Relaxed structures from a DFT study of these cases:
- the sublimation Zn2(C6H12NS2)4(s) → Zn2(C6H12NS2)4(g) (C6H12NS2 has SMILES CCN(C(=S)[S-])C(C)C); molecular crystal, 2 formula units per primitive cell
- the sublimation 1/2 Zn2(C6H12NS2)4(s) → ZnC12H24N2S4(g) (C6H12NS2 has SMILES CCN(C(=S)[S-])C(C)C); molecular crystal, 2 formula units per primitive cell
- gaseous Zn2(C6H12NS2)4 in the saturated vapor over solid Zn2(C6H12NS2)4 (C6H12NS2 has SMILES CCN(C(=S)[S-])C(C)C); molecular crystal, 2 formula units per primitive cell
- gaseous ZnC12H24N2S4 in the saturated vapor over solid Zn2(C6H12NS2)4 (C6H12NS2 has SMILES CCN(C(=S)[S-])C(C)C); molecular crystal, 2 formula units per primitive cell
- gaseous Zn2(C6H12NS2)4 (C6H12NS2 has SMILES CCN(C(=S)[S-])C(C)C); 2 formula units per primitive cell
- gaseous ZnC12H24N2S4, the monomer of Zn2(C6H12NS2)4 (C6H12NS2 has SMILES CCN(C(=S)[S-])C(C)C); 2 formula units per primitive cell

They can include metastable forms, forms that only their symmetry keeps from distorting, and reference structures, such as a clean host or a free molecule. Many lattices were held, and may come from another functional.

The crystal (Zn2(C6H12NS2)4), relaxed in rev-vdW-DF2 with the lattice free:
{"group": "P2_1/c", "cell": {"a": 10.723, "b": 14.849, "c": 13.786, "beta": 127.88}, "sites": [["C", "4e", 0.0349, 0.0544, 0.3942], ["C", "4e", 0.0613, 0.7479, 0.159], ["C", "4e", 0.117, 0.0776, 0.1352], ["C", "4e", 0.1469, 0.13, 0.4769], ["C", "4e", 0.1543, 0.7377, 0.2977], ["C", "4e", 0.159, 0.1433, 0.5924], ["C", "4e", 0.2127, 0.2311, 0.9195], ["C", "4e", 0.2546, 0.0108, 0.1964], ["C", "4e", 0.3105, 0.519, 0.8235], ["C", "4e", 0.3864, 0.6261, 0.1084], ["C", "4e", 0.4501, 0.0008, 0.1579], ["C", "4e", 0.4554, 0.1352, 0.2636], ["H", "4e", 0.012, 0.0425, 0.1135], ["H", "4e", 0.027, 0.0479, 0.311], ["H", "4e", 0.0443, 0.1617, 0.5701], ["H", "4e", 0.0599, 0.6811, 0.635], ["H", "4e", 0.0797, 0.5097, 0.9445], ["H", "4e", 0.0854, 0.5642, 0.1348], ["H", "4e", 0.0889, 0.1035, 0.0489], ["H", "4e", 0.1011, 0.7213, 0.8303], ["H", "4e", 0.1169, 0.7085, 0.1271], ["H", "4e", 0.1413, 0.1351, 0.1953], ["H", "4e", 0.1579, 0.6671, 0.3234], ["H", "4e", 0.1994, 0.0808, 0.6468], ["H", "4e", 0.2121, 0.552, 0.8149], ["H", "4e", 0.2144, 0.5489, 0.6368], ["H", "4e", 0.2452, 0.1965, 0.6508], ["H", "4e", 0.2654, 0.1141, 0.5055], ["H", "4e", 0.2767, 0.7395, 0.8446], ["H", "4e", 0.2984, 0.5927, 0.1129], ["H", "4e", 0.3418, 0.6937, 0.0688], ["H", "4e", 0.349, 0.0393, 0.3856], ["H", "4e", 0.3697, 0.1674, 0.2715], ["H", "4e", 0.3987, 0.5876, 0.0465], ["H", "4e", 0.4087, 0.5675, 0.8646], ["H", "4e", 0.4674, 0.1776, 0.2042], ["N", "4e", 0.1034, 0.2169, 0.41], ["N", "4e", 0.3882, 0.0473, 0.2021], ["S", "4e", 0.1684, 0.1222, 0.8622], ["S", "4e", 0.3934, 0.608, 0.6039], ["S", "4e", 0.4023, 0.5488, 0.3437], ["S", "4e", 0.4029, 0.2312, 0.4896], ["Zn", "4e", 0.4398, 0.112, 0.9534]]}

A free molecule (24 C, 48 H, 4 N, 8 S and 2 Zn atoms), relaxed in rev-vdW-DF2:
86
pbc="F F F"
H 4.754 0.706 -5.764
H 5.576 -0.756 -5.161
H 4.72 0.324 -4.025
H -4.754 -0.706 5.764
H -5.576 0.756 5.161
H -4.72 -0.324 4.025
H 3.017 3.196 3.901
H 2.43 3.344 2.219
H 1.679 4.309 3.511
H -3.017 -3.196 -3.901
H -2.43 -3.344 -2.219
H -1.679 -4.309 -3.511
H 1.367 -3.786 -5.087
H 2.494 -4.91 -5.892
H 2.267 -3.272 -6.547
H 4.921 -2.944 -6.307
H 5.636 -3.175 -4.685
H 5.015 -4.57 -5.602
H -1.367 3.786 5.087
H -2.494 4.91 5.892
H -2.267 3.272 6.547
H -4.921 2.944 6.307
H -5.636 3.175 4.685
H -5.015 4.57 5.602
H 0.226 0.359 5.588
H 1.053 -1.194 5.86
H 0.034 -0.964 4.406
H 3.333 -0.019 5.988
H 2.583 1.572 5.743
H 3.885 1.018 4.649
H -0.226 -0.359 -5.588
H -1.053 1.194 -5.86
H -0.034 0.964 -4.406
H -3.333 0.019 -5.988
H -2.583 -1.572 -5.743
H -3.885 -1.018 -4.649
H 2.534 -0.214 -5.165
H 3.375 -1.344 -6.245
H -2.534 0.214 5.165
H -3.375 1.344 6.245
H 0.781 2.218 4.57
H 0.186 2.435 2.914
H -0.781 -2.218 -4.57
H -0.186 -2.435 -2.914
H 3.457 -3.967 -3.793
H -3.457 3.967 3.793
H 2.46 -0.86 3.856
H -2.46 0.86 -3.856
S 2.244 -0.109 -2.607
S 2.333 -2.982 -1.922
S -2.244 0.109 2.607
S -2.333 2.982 1.922
S 2.027 -1.194 1.555
S -2.027 1.194 -1.555
C 2.658 -1.731 -3.055
C -2.658 1.731 3.055
C 1.527 0.411 1.927
C -1.527 -0.411 -1.927
N 3.201 -1.98 -4.268
N -3.201 1.98 4.268
N 1.569 0.88 3.186
N -1.569 -0.88 -3.186
S 0.998 1.435 0.619
S -0.998 -1.435 -0.619
C 4.694 -0.114 -5.032
C -4.694 0.114 5.032
C 2.125 3.33 3.274
C -2.125 -3.33 -3.274
C 2.33 -3.857 -5.616
C 4.84 -3.51 -5.365
C -2.33 3.857 5.616
C -4.84 3.51 5.365
C 0.746 -0.474 5.086
C 3.002 0.697 5.221
C -0.746 0.474 -5.086
C -3.002 -0.697 -5.221
C 3.397 -0.894 -5.241
C -3.397 0.894 5.241
C 1.086 2.236 3.513
C -1.086 -2.236 -3.513
C 3.466 -3.367 -4.715
C -3.466 3.367 4.715
C 1.977 0.013 4.319
C -1.977 -0.013 -4.319
Zn 1.352 -1.071 -0.671
Zn -1.352 1.071 0.671

A free molecule (24 C, 48 H, 4 N, 8 S and 2 Zn atoms), relaxed in rev-vdW-DF2:
86
pbc="F F F"
H 6.148 -1.221 4.029
H 5.007 -1.388 5.389
H 4.526 -0.494 3.919
H -2.979 5.762 -4.136
H -1.302 5.172 -3.945
H -1.842 5.833 -5.507
H -4.078 3.143 0.534
H -3.641 1.67 1.434
H -4.503 2.993 2.262
H 4.08 -3.37 -0.708
H 3.672 -1.894 -1.618
H 4.523 -3.232 -2.432
H 2.542 -5.516 3.536
H 2.727 -6.027 5.234
H 4.147 -5.473 4.32
H 4.537 -3.662 6.245
H 3.195 -2.539 6.616
H 3.072 -4.262 7.048
H -6.044 1.57 -4.735
H -4.907 2.259 -5.917
H -4.421 0.854 -4.922
H -4.844 4.68 -2.93
H -6.286 3.82 -3.527
H -5.195 4.613 -4.681
H -0.602 5.71 1.521
H 0.311 5.931 0.009
H 0.843 4.707 1.193
H -1.728 5.444 -1.456
H -2.753 5.329 -0.009
H -2.7 3.977 -1.187
H 0.612 -5.904 -1.713
H -0.336 -6.103 -0.22
H -0.835 -4.891 -1.43
H 1.669 -5.611 1.282
H 2.733 -5.506 -0.136
H 2.65 -4.145 1.029
H 4.727 -2.62 2.568
H 5.122 -3.518 4.046
H -1.729 3.35 -5.609
H -3.405 3.904 -5.809
H -2.494 4.487 1.967
H -2.117 3.041 2.922
H 2.492 -4.698 -2.147
H 2.144 -3.253 -3.116
H 1.689 -3.773 5.07
H -4.548 2.212 -2.859
H -0.287 3.623 -0.724
H 0.253 -3.792 0.502
S 2.661 -1.204 1.882
S 0.516 -2.612 3.347
S -2.589 1.097 -2.095
S -0.405 2.461 -3.547
S -1.039 0.805 2.347
S 1.095 -0.991 -2.555
C 2.196 -2.306 3.137
C -2.09 2.251 -3.291
C -0.61 1.936 1.124
C 0.641 -2.112 -1.332
N 3.14 -2.897 3.902
N -2.999 2.958 -3.998
N -1.304 3.08 0.995
N 1.312 -3.269 -1.196
S 0.772 1.59 0.118
S -0.736 -1.734 -0.33
C 5.088 -1.36 4.293
C -2.153 5.237 -4.635
C -3.737 2.762 1.506
C 3.753 -2.987 -1.684
C 3.07 -5.306 4.477
C 3.441 -3.559 6.287
C -4.983 1.799 -4.918
C -5.229 4.042 -3.739
C -0.038 5.181 0.736
C -2.102 4.752 -0.687
C 0.033 -5.364 -0.947
C 2.065 -4.924 0.519
C 4.569 -2.65 3.658
C -2.57 3.84 -5.095
C -2.408 3.391 1.92
C 2.42 -3.601 -2.109
C 2.777 -3.88 4.949
C -4.452 2.73 -3.826
C -0.902 4.136 0.029
C 0.884 -4.315 -0.23
Zn 0.36 -0.893 1.582
Zn -0.294 0.721 -1.8

A free molecule (12 C, 24 H, 2 N, 4 S and 1 Zn atoms), relaxed in rev-vdW-DF2:
43
pbc="F F F"
H -1.178 5.028 -3.615
H -1.494 3.591 -4.621
H -0.29 3.517 -3.303
H 3.387 -0.839 4.961
H 1.809 -0.112 4.544
H 1.945 -1.207 5.941
H -4.858 1.38 -1.368
H -5.77 1.152 -2.884
H -5.187 2.772 -2.442
H -3.922 2.856 -4.792
H -2.766 1.543 -5.162
H -4.516 1.217 -5.121
H 3.109 -4.701 2.959
H 4.208 -4.713 1.562
H 2.471 -4.39 1.318
H 5.685 -2.895 2.611
H 4.667 -2.834 4.063
H 4.974 -1.345 3.123
H -2.124 3.919 -1.612
H -3.326 3.913 -2.917
H 2.475 -3.121 4.396
H 0.886 -2.412 4.052
H -3.435 0.327 -3.101
H 3.791 -2.298 1.158
S -0.441 2.151 -0.758
S -1.886 -0.346 -1.415
S 1.965 -1.193 0.094
S 0.072 -0.678 2.309
C -1.694 1.359 -1.648
C 1.561 -1.371 1.768
N -2.493 2.054 -2.48
N 2.365 -2.032 2.624
C -1.263 3.93 -3.602
C 2.304 -1.019 4.918
C -4.937 1.7 -2.418
C -3.705 1.786 -4.644
C 3.324 -4.22 1.992
C 4.791 -2.426 3.048
C -2.348 3.513 -2.61
C 1.969 -2.216 4.03
C -3.636 1.406 -3.166
C 3.589 -2.721 2.153
Zn -0.078 -0.026 0.056

A free molecule (12 C, 24 H, 2 N, 4 S and 1 Zn atoms), relaxed in rev-vdW-DF2:
43
pbc="F F F"
H -0.87 -5.174 -3.535
H -2.221 -5.113 -2.375
H -0.636 -4.411 -1.943
H 4.878 3.37 1.353
H 3.785 3.117 -0.038
H 4.191 4.769 0.488
H -3.761 -0.325 -3.588
H -5.36 -1.115 -3.563
H -4.052 -1.802 -4.553
H -4.26 -4.064 -1.451
H -5.65 -3.312 -2.271
H -4.387 -4.101 -3.235
H 2.008 3.873 4.605
H 2.07 2.44 5.656
H 0.789 2.577 4.422
H 4.466 1.896 4.916
H 4.519 3.328 3.869
H 4.852 1.708 3.188
H -0.891 -2.71 -3.794
H -2.498 -3.361 -4.168
H 2.971 4.384 2.655
H 1.903 4.204 1.25
H -4.088 -1.586 -1.481
H 2.536 0.976 3.702
S 0.124 -1.63 -1.674
S -2.282 -0.382 -0.487
S 1.052 0.091 2.059
S 1.065 2.144 -0.072
C -1.6 -1.525 -1.595
C 1.589 1.637 1.496
N -2.374 -2.299 -2.379
N 2.378 2.429 2.247
C -1.354 -4.559 -2.761
C 3.982 3.747 0.84
C -4.275 -1.297 -3.6
C -4.566 -3.489 -2.337
C 1.848 2.783 4.634
C 4.233 2.265 3.907
C -1.767 -3.215 -3.359
C 2.769 3.765 1.769
C -3.848 -2.143 -2.398
C 2.745 2.053 3.633
Zn -0.014 0.055 -0.036
